Relaxed structures from a DFT study of an O vacancy holding one H in amorphous In-Zn oxide (In:Zn = 5:1)

They can include metastable forms and reference structures, such as a clean host or a free molecule. Learned potentials proposed many of the starting structures, and made any amorphous part.

A periodic cell (HIn60O101Zn12, charge +1), relaxed in r2SCAN:
174
Lattice="13.2377 0 0 0 13.2377 0 0 0 13.2377" pbc="T T T"
O 4.971 6.152 0.009
O 0.297 9.552 0.016
In 3.16 12.863 0.05
O 12.07 4.274 0.169
O 9.378 1.038 0.284
O 11.335 7.348 0.339
In 5.232 8.161 0.271
In 2.823 4.969 0.41
O 4.983 11.954 0.405
O 12.363 0.822 0.549
O 6.697 1.751 0.743
In 13.019 6.107 0.7
In 7.548 13.125 0.765
O 3.46 9.111 0.877
O 3.525 1.384 0.989
In 13.191 2.673 1.017
Zn 0.729 11.352 1.041
In 9.022 7.104 1.06
In 11.645 9.326 1.139
O 9.193 11.614 1.07
O 4.442 3.855 1.338
O 7.617 4.325 1.314
In 10.754 13.104 1.376
O 1.79 6.451 1.536
O 6.178 9.405 1.682
O 12.106 11.364 1.74
O 1.682 3.634 1.791
In 5.799 5.36 1.795
O 2.469 11.737 2.02
O 9.536 8.955 2.069
O 7.218 6.926 2.242
In 4.643 10.928 2.191
O 6.765 11.947 2.437
In 7.244 2.754 2.635
In 2.83 7.994 2.553
In 8.166 10.452 2.632
In 3.515 2.471 2.714
O 12.121 2.815 2.797
O 12.716 5.815 2.83
O 9.838 6.24 2.818
O 4.419 6.642 3.001
O 8.113 0.894 3.125
In 10.982 4.535 3.184
O 12.079 9.096 3.161
O 11.098 0.163 3.402
In 5.923 8.206 3.45
In 1.303 4.74 3.501
O 5.444 1.875 3.582
O 9.118 3.503 3.667
O 6.375 4.506 3.74
O 4.172 9.385 3.731
O 2.108 1.359 3.91
In 8.078 5.712 3.913
O 1.537 8.871 3.865
In 11.859 11.382 3.94
In 6.398 0.049 4.05
In 10.214 8.469 3.993
In 2.444 12.509 3.991
In 12.997 1.437 4.113
In 13.197 7.562 4.125
O 4.609 12.117 4.058
O 3.299 4.037 4.249
O 9.765 10.655 4.246
In 9.723 1.535 4.266
O 7.083 9.694 4.541
O 0.256 12.7 4.516
O 1.321 6.22 4.886
O 0.573 3.319 4.994
In 4.635 5.615 4.989
O 6.353 6.923 5.065
O 9.005 7.231 5.181
O 10.943 4.889 5.254
Zn 5.564 10.882 5.325
Zn 5.457 2.664 5.381
O 11.455 2.036 5.493
O 11.665 7.963 5.491
In 2.8 9.336 5.505
O 2.252 11.353 5.705
In 2.406 2.676 5.793
O 9.444 0.23 5.932
O 7.277 2.094 5.935
O 6.982 12.283 5.918
O 12.031 11.036 6.082
In 9.053 11.397 6.117
O 3.575 7.168 6.242
In 7.497 8.313 6.182
O 4.113 1.643 6.331
In 12.331 3.852 6.336
O 5.559 4.341 6.457
In 10.512 6.428 6.503
O 4.652 9.911 6.681
In 0.567 12.219 6.707
In 1.695 6.197 6.935
O 1.085 8.502 6.855
O 1.361 1.095 7.114
In 7.775 3.742 7.053
In 12.309 9.273 7.101
O 8.971 9.539 7.054
O 2.615 4.314 7.16
In 7.697 0.606 7.337
In 10.716 1.236 7.271
O 12.815 5.63 7.288
O 8.806 5.477 7.446
Zn 4.795 8.016 7.467
Zn 3.261 0.737 7.776
O 6.63 7.751 7.98
O 12.21 0.063 8.106
O 9.105 2.315 8.123
O 11.138 7.665 8.061
O 11.839 2.902 8.161
In 4.431 3.975 8.236
O 9.093 12.319 8.245
O 1.043 10.963 8.346
Zn 4.54 10.826 8.45
In 0.263 1.81 8.82
In 1.832 8.956 8.772
O 6.716 4.079 8.88
In 9.686 8.971 8.942
O 3.516 12.454 8.895
In 7.443 6.092 8.97
O 3.896 8.925 9.014
O 1.327 6.826 9.062
O 11.452 10.096 9.063
O 3.905 2.164 9.176
In 12.472 6.416 9.19
O 6.84 0.827 9.322
In 11.111 12.12 9.427
Zn 10.451 3.203 9.649
O 4.132 5.535 9.628
Zn 4.916 0.387 9.846
O 5.856 11.542 9.754
O 1.112 3.596 9.89
O 9.015 7.23 9.988
In 7.849 12.165 10.001
Zn 7.236 2.609 10.086
O 1.321 0.658 10.204
In 1.784 11.803 10.187
O 11.397 4.973 10.362
Zn 4.594 7.713 10.384
O 8.525 10.048 10.357
In 2.285 5.674 10.583
O 1.191 9.612 10.606
O 6.311 6.668 10.659
O 11.741 1.897 10.833
O 11.967 7.759 10.777
In 2.606 2.303 10.905
O 12.639 11.885 10.863
O 9.017 2.821 11.021
O 9.766 12.567 10.998
In 7.548 8.276 11.164
In 12.472 9.768 11.206
Zn 5.244 5.107 11.378
In 12.887 3.804 11.469
O 4.14 0.884 11.626
In 10.486 6.572 11.58
O 3.082 7.442 11.576
O 3.266 11.005 11.573
Zn 10.034 1.2 11.729
O 6.325 3.478 11.702
O 5.672 9.074 11.71
In 5.358 11.146 11.762
In 13.137 0.478 11.891
O 3.511 4.004 11.896
O 1.004 5.431 12.242
O 7.347 11.947 12.157
O 0.963 2.334 12.398
In 2.28 9.22 12.355
In 9.133 10.739 12.379
H 10.974 10.112 12.459
O 8.974 5.743 12.645
In 8.199 3.738 12.72
O 1.282 12.365 12.703
O 8.685 8.649 12.805
In 4.967 2.369 13.015

A periodic cell (HIn60O101Zn12, charge +1), relaxed in HSE06:
174
Lattice="13.2377 0 0 0 13.2377 0 0 0 13.2377" pbc="T T T"
O 4.987 6.155 0.008
O 0.291 9.578 0.003
In 3.158 12.902 0.076
O 12.105 4.251 0.156
O 9.405 0.984 0.297
O 11.373 7.346 0.331
In 5.185 8.158 0.256
In 2.804 4.917 0.43
O 4.921 11.909 0.396
O 12.39 0.791 0.553
In 13.022 6.074 0.704
O 6.668 1.7 0.78
In 7.585 13.12 0.765
O 3.419 9.09 0.873
O 3.544 1.397 1.017
In 13.197 2.651 1.011
Zn 0.729 11.368 1.035
In 9.031 7.121 1.072
In 11.669 9.315 1.147
O 9.212 11.588 1.073
O 7.593 4.297 1.282
O 4.443 3.858 1.352
In 10.78 13.076 1.377
O 1.789 6.427 1.509
O 6.134 9.385 1.669
O 1.675 3.619 1.806
In 5.803 5.359 1.787
O 12.116 11.348 1.779
O 2.456 11.754 2.027
O 9.528 8.946 2.107
O 7.215 6.927 2.221
In 4.615 10.904 2.182
O 6.773 11.932 2.407
In 2.828 7.954 2.538
In 7.262 2.745 2.625
In 8.165 10.451 2.625
In 3.541 2.477 2.74
O 12.177 2.827 2.806
O 12.712 5.784 2.821
O 9.817 6.167 2.774
O 4.423 6.632 2.996
O 8.098 0.884 3.144
In 10.975 4.504 3.199
O 12.079 9.056 3.152
O 11.091 0.166 3.396
In 5.912 8.204 3.429
In 1.274 4.697 3.521
O 5.46 1.885 3.608
O 9.145 3.447 3.642
O 6.408 4.508 3.722
O 4.159 9.371 3.716
O 2.138 1.37 3.926
In 8.072 5.737 3.876
O 1.544 8.781 3.866
In 6.379 0.036 4.006
In 10.223 8.539 4.029
In 11.865 11.422 3.96
O 4.605 12.108 4.023
In 2.443 12.531 3.98
In 12.99 1.455 4.14
In 13.174 7.519 4.109
In 9.71 1.504 4.274
O 3.289 4.048 4.255
O 9.772 10.68 4.271
O 7.081 9.687 4.524
O 0.257 12.74 4.521
O 1.241 6.161 4.914
O 0.572 3.293 5.035
In 4.643 5.613 4.984
O 6.355 6.927 5.031
O 9.017 7.241 5.143
O 10.958 4.895 5.259
Zn 5.552 10.88 5.307
Zn 5.479 2.658 5.414
O 11.435 2.05 5.491
O 11.663 7.957 5.486
In 2.786 9.328 5.479
O 2.234 11.335 5.649
In 2.416 2.686 5.801
O 6.964 12.304 5.892
O 9.449 0.221 5.951
O 7.287 2.113 5.998
O 12.121 11.011 6.054
In 8.976 11.402 6.118
O 3.553 7.158 6.215
In 7.503 8.297 6.152
O 4.106 1.668 6.348
In 12.33 3.863 6.354
O 5.541 4.356 6.469
In 10.498 6.432 6.487
O 4.624 9.925 6.662
In 0.6 12.205 6.705
In 1.684 6.196 6.938
O 1.08 8.515 6.878
O 8.95 9.537 7.04
O 1.357 1.07 7.129
In 7.79 3.747 7.096
In 12.303 9.256 7.082
O 2.603 4.321 7.167
In 10.72 1.252 7.265
O 12.812 5.628 7.313
In 7.704 0.609 7.356
O 8.79 5.498 7.424
Zn 4.773 8.034 7.432
Zn 3.255 0.768 7.797
O 6.611 7.736 7.922
O 11.124 7.666 8.041
O 12.175 0.063 8.117
O 9.127 2.317 8.145
O 11.857 2.892 8.157
In 4.409 3.991 8.236
O 9.023 12.296 8.234
O 1.116 10.999 8.355
Zn 4.546 10.833 8.452
In 0.261 1.784 8.824
In 1.829 8.972 8.777
O 6.734 4.111 8.893
In 9.687 8.984 8.928
O 3.56 12.482 8.9
In 7.435 6.125 8.951
O 3.887 8.926 8.992
O 11.441 10.116 9.01
O 1.319 6.835 9.073
O 3.909 2.19 9.19
In 12.464 6.439 9.188
O 6.844 0.832 9.335
In 11.097 12.119 9.43
Zn 10.479 3.196 9.669
O 4.117 5.516 9.652
O 5.866 11.525 9.777
Zn 4.923 0.415 9.864
O 1.097 3.536 9.886
O 9.01 7.247 9.973
In 7.838 12.152 10.009
Zn 7.242 2.622 10.092
O 1.325 0.642 10.21
In 1.836 11.818 10.18
O 11.422 5.002 10.38
Zn 4.618 7.771 10.388
O 8.54 10.039 10.367
In 2.299 5.741 10.609
O 6.316 6.696 10.639
O 1.173 9.618 10.597
O 11.934 7.807 10.746
O 11.74 1.902 10.856
In 2.604 2.316 10.907
O 12.592 11.889 10.886
O 9.019 2.844 11.044
O 9.741 12.575 10.972
In 7.573 8.27 11.187
In 12.473 9.791 11.214
Zn 5.234 5.118 11.38
In 12.909 3.797 11.461
O 3.279 10.966 11.521
O 4.134 0.909 11.647
In 10.502 6.605 11.575
O 3.102 7.489 11.574
Zn 10.024 1.205 11.738
O 6.325 3.49 11.714
O 5.703 9.077 11.729
In 5.357 11.137 11.77
In 13.152 0.47 11.888
O 3.506 3.994 11.924
O 1.008 5.431 12.22
O 7.347 11.934 12.177
In 2.267 9.248 12.343
O 0.968 2.321 12.402
In 9.134 10.74 12.379
H 10.978 10.119 12.482
O 8.986 5.796 12.636
In 8.194 3.835 12.674
O 1.315 12.363 12.685
O 8.715 8.655 12.811
In 4.981 2.374 13.035

A periodic cell (HIn60O101Zn12, charge -1), relaxed in r2SCAN:
174
Lattice="13.2377 0 0 0 13.2377 0 0 0 13.2377" pbc="T T T"
In 3.219 12.852 -0.001
O 5.038 6.225 0.061
O 12.125 4.335 0.247
O 9.418 0.903 0.264
In 5.541 8.242 0.258
In 2.802 4.867 0.409
O 5.031 11.911 0.37
O 12.324 0.825 0.475
O 6.762 1.7 0.714
In 13.073 6.257 0.713
In 7.589 13.037 0.702
O 3.581 9.054 0.806
O 3.625 1.33 1.003
In 13.182 2.657 1.015
In 8.834 7.197 1.042
Zn 0.752 11.407 0.986
In 12.029 8.991 1.078
O 9.176 11.488 1.124
O 7.554 4.351 1.328
In 10.804 12.934 1.286
O 4.46 3.833 1.364
O 1.908 6.282 1.69
O 12.16 11.237 1.68
O 1.705 3.513 1.826
In 5.727 5.383 1.886
O 6.157 9.452 1.876
O 2.507 11.722 1.987
O 9.173 8.887 2.241
In 4.636 10.932 2.194
O 7.157 6.885 2.385
O 6.736 12.025 2.441
In 2.889 7.987 2.481
In 7.244 2.724 2.593
In 3.518 2.432 2.714
O 9.903 6.242 2.681
O 12.067 2.714 2.769
In 8.078 10.511 2.782
O 12.763 5.744 2.884
In 11.043 4.52 3.089
O 4.416 6.632 3.126
O 8.109 0.908 3.178
O 11.995 9.059 3.164
O 11.1 0.069 3.323
O 9.17 3.483 3.543
In 1.406 4.787 3.463
O 5.451 1.897 3.579
In 5.907 8.214 3.583
O 4.116 9.384 3.749
O 6.422 4.499 3.83
In 8.213 5.567 3.799
O 1.511 8.795 3.782
O 2.137 1.323 3.923
In 11.847 11.317 3.878
In 10.135 8.424 3.968
In 2.444 12.47 3.964
In 6.383 0.08 4.08
In 13.049 1.419 4.079
In 13.165 7.515 4.115
O 4.601 12.124 4.071
In 9.798 1.493 4.183
O 3.338 4.027 4.266
O 9.755 10.65 4.29
O 0.26 12.678 4.462
O 7.065 9.736 4.676
O 0.597 3.312 4.937
O 1.281 6.19 4.938
In 4.59 5.651 5.079
O 8.924 7.121 5.149
O 10.87 4.854 5.202
O 6.118 7.106 5.339
O 11.486 2.017 5.437
Zn 5.479 2.735 5.362
Zn 5.532 10.912 5.372
O 11.595 7.918 5.462
In 2.751 9.284 5.47
O 2.22 11.303 5.653
In 2.416 2.677 5.784
O 9.448 0.252 5.922
O 6.957 12.314 5.93
O 7.247 2.091 5.999
O 12.054 11.025 6.028
In 9.024 11.392 6.128
In 12.338 3.868 6.243
O 4.147 1.686 6.334
O 3.487 7.197 6.312
In 7.54 8.298 6.256
O 5.554 4.379 6.502
In 10.484 6.388 6.49
O 4.611 9.928 6.692
In 0.561 12.215 6.659
O 1.002 8.524 6.827
In 1.656 6.187 6.96
In 12.231 9.254 7.039
O 9.065 9.484 7.049
O 1.399 1.109 7.09
In 7.783 3.728 7.085
In 10.727 1.275 7.229
O 2.599 4.306 7.167
O 12.747 5.628 7.263
In 7.706 0.581 7.376
Zn 4.842 8.047 7.416
O 8.809 5.465 7.492
Zn 3.294 0.745 7.761
O 12.242 0.101 8.025
O 9.139 2.327 8.147
O 11.869 2.936 8.1
O 11.102 7.646 8.055
O 6.674 7.842 8.127
O 9.01 12.21 8.179
In 4.425 3.974 8.251
O 1.129 11.031 8.299
Zn 4.569 10.809 8.471
In 1.807 8.992 8.714
In 0.295 1.872 8.778
O 6.724 4.054 8.9
O 3.606 12.483 8.9
In 7.434 6.062 8.996
O 1.292 6.836 9.026
O 3.863 8.91 8.977
In 9.729 8.981 8.976
O 11.483 10.133 8.991
O 3.913 2.172 9.177
In 12.449 6.429 9.179
O 6.872 0.829 9.375
In 11.159 12.162 9.363
Zn 10.491 3.237 9.643
O 4.087 5.512 9.642
O 5.974 11.466 9.723
Zn 4.964 0.431 9.837
O 1.131 3.663 9.907
O 8.965 7.265 10.031
Zn 7.281 2.608 10.124
In 1.795 11.851 10.144
In 7.957 12.137 10.093
O 1.369 0.732 10.152
Zn 4.479 7.615 10.32
O 11.395 5.023 10.381
In 2.218 5.641 10.542
O 8.637 10 10.475
O 6.265 6.616 10.643
O 1.21 9.653 10.556
O 12.764 11.984 10.729
O 9.809 12.923 10.703
O 11.796 2.025 10.822
O 12.015 7.8 10.76
In 2.633 2.319 10.912
In 7.315 8.396 10.9
O 9.051 2.918 11.048
In 12.482 9.861 11.182
In 12.885 3.86 11.515
Zn 5.23 5.14 11.482
O 2.978 7.381 11.512
O 5.417 9.07 11.549
O 4.192 0.893 11.617
In 10.451 6.709 11.556
O 3.266 11.101 11.554
Zn 10.064 1.296 11.743
O 6.361 3.507 11.72
In 5.382 11.151 11.709
In 13.158 0.538 11.837
O 3.598 3.935 11.938
H 10.931 10.597 12.011
O 7.448 11.768 12.184
O 1.084 5.367 12.296
In 2.395 9.226 12.273
O 0.989 2.364 12.399
In 8.207 3.853 12.72
O 9.103 5.755 12.732
In 9.109 10.205 12.69
O 1.302 12.483 12.71
In 5.025 2.362 13.024
O 7.69 8.524 12.953
O 10.368 8.379 13.076
O 0.433 9.678 13.133

A periodic cell (HIn60O101Zn12, charge -1), relaxed in HSE06:
174
Lattice="13.2377 0 0 0 13.2377 0 0 0 13.2377" pbc="T T T"
In 3.224 12.886 0.015
O 12.14 4.335 0.211
O 9.424 0.852 0.265
In 5.561 8.252 0.267
In 2.671 4.689 0.42
O 4.974 11.866 0.37
O 12.293 0.823 0.455
In 13.059 6.23 0.737
In 7.606 13.036 0.699
O 6.72 1.654 0.765
O 3.562 9.003 0.799
O 3.641 1.344 1.027
In 13.11 2.649 1.016
Zn 0.751 11.421 1.003
In 8.861 7.213 1.062
In 12.072 8.947 1.085
O 9.191 11.459 1.124
O 7.538 4.306 1.282
In 10.805 12.918 1.303
O 4.414 3.845 1.361
O 1.893 6.19 1.692
O 12.173 11.253 1.725
In 5.726 5.368 1.812
O 1.643 3.439 1.868
O 6.131 9.472 1.865
O 2.499 11.721 2.012
In 4.589 10.908 2.191
O 7.119 6.899 2.293
O 9.134 8.853 2.33
In 2.879 7.913 2.447
O 6.751 12.017 2.413
In 7.272 2.732 2.606
In 3.543 2.428 2.743
O 9.817 6.164 2.675
O 12.051 2.729 2.789
In 8.065 10.505 2.766
O 12.721 5.708 2.895
O 4.423 6.617 3.083
O 8.099 0.906 3.202
In 10.974 4.506 3.162
O 11.994 9.05 3.158
O 11.078 0.076 3.329
In 1.37 4.758 3.475
In 5.887 8.207 3.53
O 5.462 1.901 3.614
O 9.148 3.449 3.61
O 4.103 9.351 3.731
O 6.414 4.492 3.757
In 8.103 5.691 3.83
O 1.521 8.706 3.758
O 2.163 1.33 3.946
In 11.855 11.362 3.894
In 6.367 0.064 4.03
In 10.158 8.529 4.039
O 4.595 12.11 4.039
In 2.441 12.495 3.962
In 13.033 1.452 4.102
In 13.142 7.481 4.09
In 9.777 1.478 4.215
O 3.312 4.033 4.259
O 9.747 10.689 4.317
O 0.255 12.73 4.476
O 7.029 9.716 4.662
O 0.595 3.294 4.971
In 4.64 5.618 5.019
O 1.214 6.149 4.955
O 6.309 6.952 5.136
O 8.997 7.164 5.157
O 10.898 4.86 5.25
Zn 5.505 2.701 5.411
In 2.737 9.277 5.425
Zn 5.517 10.912 5.36
O 11.472 2.03 5.452
O 11.634 7.939 5.474
O 2.192 11.284 5.601
In 2.425 2.686 5.788
O 6.937 12.334 5.896
O 9.455 0.246 5.96
O 12.131 11.002 6.002
O 7.269 2.108 6.07
In 8.951 11.4 6.136
O 3.533 7.167 6.241
In 7.531 8.275 6.196
O 4.133 1.694 6.349
In 12.354 3.877 6.274
O 5.537 4.38 6.496
In 10.515 6.411 6.497
O 4.578 9.94 6.678
In 0.584 12.213 6.654
O 1.05 8.528 6.842
In 1.675 6.188 6.945
In 12.277 9.259 7.041
O 9.009 9.493 7.041
O 1.396 1.097 7.106
In 7.848 3.724 7.125
In 10.744 1.282 7.237
O 2.584 4.304 7.179
O 12.753 5.638 7.286
In 7.703 0.576 7.393
Zn 4.785 8.067 7.417
O 8.821 5.487 7.473
Zn 3.284 0.771 7.786
O 12.229 0.094 8.038
O 6.626 7.785 7.992
O 11.91 2.923 8.106
O 11.121 7.681 8.053
O 9.191 2.343 8.175
In 4.416 3.983 8.24
O 8.911 12.191 8.174
O 1.146 11.035 8.296
Zn 4.561 10.827 8.47
In 1.815 8.992 8.732
In 0.313 1.862 8.789
O 6.755 4.086 8.893
In 7.43 6.098 8.943
In 9.721 9.017 8.945
O 3.6 12.494 8.902
O 1.305 6.832 9.018
O 3.863 8.923 8.976
O 11.47 10.16 8.967
O 3.926 2.187 9.183
In 12.46 6.45 9.179
O 6.879 0.848 9.379
In 11.194 12.169 9.398
Zn 10.515 3.233 9.659
O 4.089 5.472 9.672
O 5.949 11.511 9.749
Zn 4.972 0.428 9.851
O 1.145 3.639 9.915
O 8.974 7.289 9.997
Zn 7.286 2.629 10.128
In 1.802 11.854 10.134
In 7.946 12.134 10.101
O 1.378 0.732 10.169
O 11.421 5.048 10.385
Zn 4.506 7.67 10.351
O 8.63 9.994 10.477
In 2.233 5.67 10.551
O 6.272 6.659 10.574
O 1.197 9.654 10.552
O 9.804 12.931 10.668
O 11.809 2.026 10.838
O 12.019 7.819 10.754
O 12.788 11.987 10.754
In 2.647 2.325 10.909
In 7.368 8.364 10.966
O 9.059 2.931 11.072
In 12.49 9.865 11.196
In 12.906 3.859 11.5
Zn 5.229 5.156 11.474
In 10.464 6.741 11.54
O 2.972 7.424 11.478
O 3.253 11.085 11.532
O 4.194 0.906 11.635
O 5.47 9.083 11.567
Zn 10.058 1.291 11.749
O 6.364 3.518 11.723
In 5.371 11.149 11.719
In 13.187 0.55 11.851
O 3.598 3.904 11.965
H 10.925 10.608 11.969
O 7.44 11.78 12.188
O 1.091 5.366 12.275
In 2.385 9.241 12.273
O 0.993 2.381 12.423
In 8.208 3.936 12.675
O 9.098 5.821 12.7
In 9.126 10.22 12.682
O 1.318 12.514 12.749
In 5.041 2.368 13.041
O 7.728 8.562 12.986
O 10.389 8.405 13.103
O 0.426 9.699 13.129
O 5.172 6.253 13.229

A periodic cell (HIn60O101Zn12, charge +1), relaxed in r2SCAN:
174
Lattice="13.2377 0 0 0 13.2377 0 0 0 13.2377" pbc="T T T"
O 4.894 6.039 0.026
In 3.189 12.818 0.02
O 9.586 1.737 0.116
In 4.926 8.077 0.125
O 12.22 4.271 0.165
O 11.398 7.259 0.17
In 2.823 4.874 0.415
O 5.093 11.95 0.391
O 12.342 0.75 0.597
H 8.68 8.617 0.554
O 6.786 1.69 0.669
In 7.122 12.899 0.735
In 13.016 6.132 0.807
O 3.255 9.118 0.909
In 11.5 9.341 0.949
O 3.657 1.282 0.999
In 13.204 2.626 1.034
In 8.734 6.205 1.004
Zn 0.675 11.345 1.113
O 9.133 12.071 1.101
O 7.546 4.325 1.206
O 4.448 3.771 1.358
In 10.492 0.436 1.452
O 1.791 6.346 1.636
O 5.915 9.25 1.568
O 1.708 3.538 1.815
In 5.683 5.34 1.874
O 9.396 9.168 1.903
O 12.175 11.193 1.934
O 2.481 11.734 2.004
In 4.564 10.836 2.185
O 7.178 6.802 2.337
O 6.696 11.835 2.532
In 7.215 2.75 2.606
In 2.764 7.971 2.617
In 3.482 2.401 2.702
O 12.003 2.727 2.737
O 12.015 8.392 2.691
O 9.778 6.148 2.793
In 8.352 10.701 2.821
O 12.726 5.614 2.888
O 8.078 0.891 3.108
O 4.365 6.62 3.059
In 10.967 4.47 3.255
In 5.929 8.217 3.406
O 10.962 0.277 3.45
O 5.419 1.855 3.514
In 1.367 4.722 3.502
O 9.05 3.543 3.697
In 10.197 8.26 3.651
O 6.328 4.437 3.764
O 4.116 9.332 3.764
O 2.061 1.359 3.915
O 1.436 8.897 3.884
In 11.784 11.582 3.927
O 4.535 12.088 4.015
In 2.414 12.527 3.972
In 6.315 0.058 4.075
In 7.982 5.695 4.051
In 13.178 7.468 4.111
In 12.895 1.511 4.168
O 3.313 4.002 4.261
O 9.877 10.595 4.286
In 9.514 1.574 4.443
O 7.058 9.71 4.523
O 0.165 12.803 4.615
O 1.393 6.229 4.876
O 0.535 3.327 5.023
In 4.589 5.64 5.036
O 6.332 6.947 5.089
O 8.973 7.303 5.078
Zn 5.459 2.694 5.306
O 10.955 4.978 5.284
Zn 5.55 10.895 5.312
O 11.616 8.063 5.366
O 11.33 2.139 5.53
In 2.749 9.372 5.49
O 2.149 11.375 5.667
O 7.335 2.091 5.77
In 2.398 2.677 5.807
O 6.785 12.368 5.922
O 9.462 0.118 5.983
O 11.861 11.124 6.131
In 7.52 8.402 6.175
O 4.131 1.636 6.27
O 3.57 7.18 6.278
In 9.611 11.276 6.331
In 12.311 3.916 6.382
O 5.579 4.333 6.443
In 10.418 6.546 6.436
O 4.599 9.927 6.651
In 0.559 12.321 6.74
In 1.744 6.203 6.948
O 1.068 8.543 6.858
In 7.727 3.741 6.998
In 12.302 9.272 7.005
O 2.695 4.336 7.142
In 7.649 0.53 7.237
O 1.388 1.153 7.179
O 9.064 9.453 7.171
In 10.659 1.293 7.324
O 12.954 5.625 7.327
O 8.756 5.512 7.375
Zn 4.817 8.055 7.443
Zn 3.317 0.761 7.758
O 8.926 2.228 7.979
O 11.195 7.634 7.989
O 6.64 7.777 7.967
O 12.219 0.137 8.083
O 11.779 2.956 8.189
In 4.475 4.005 8.255
O 1.124 11.061 8.327
O 9.226 12.257 8.298
Zn 4.619 10.838 8.405
In 1.852 9.029 8.743
In 0.233 1.839 8.895
O 6.715 4.104 8.857
O 11.546 10.143 8.922
O 3.639 12.484 8.893
In 7.461 6.12 8.98
O 3.911 8.952 9.008
O 1.391 6.9 9.117
In 9.869 8.893 9.091
O 3.971 2.173 9.156
In 12.541 6.493 9.178
O 6.87 0.738 9.278
In 11.168 12.135 9.394
Zn 10.609 3.386 9.73
O 4.199 5.566 9.67
O 5.988 11.359 9.703
Zn 4.984 0.451 9.829
Zn 7.34 2.571 9.938
O 1.184 3.567 9.886
In 7.92 12.098 9.993
O 9.024 7.192 10.072
In 1.89 11.843 10.146
O 1.368 0.641 10.225
Zn 4.7 7.749 10.32
O 11.584 5.04 10.387
O 8.74 10.015 10.526
In 2.402 5.808 10.641
O 11.764 7.92 10.619
O 1.191 9.686 10.57
O 6.369 6.683 10.708
O 11.948 1.94 10.782
O 9.108 2.787 10.765
In 2.662 2.287 10.881
O 12.606 11.918 10.881
O 9.826 12.717 10.973
In 7.609 8.349 11.228
In 12.453 9.822 11.22
Zn 5.372 5.045 11.399
In 13.058 3.842 11.507
O 4.184 0.841 11.609
Zn 10.193 1.311 11.572
O 6.409 3.358 11.65
In 10.532 6.512 11.62
O 3.315 11.069 11.61
O 3.232 7.593 11.651
O 5.725 9.07 11.716
In 5.422 11.119 11.701
In 13.193 0.458 11.94
O 3.602 3.921 11.907
O 7.445 11.871 12.123
O 1.147 5.476 12.263
O 1.05 2.291 12.449
In 2.204 9.324 12.351
In 9.6 11.086 12.422
O 9.206 5.229 12.503
In 8.285 3.302 12.731
O 1.282 12.312 12.758
In 4.998 2.357 12.982
O 8.514 7.963 13.052
O 0.216 9.585 13.163
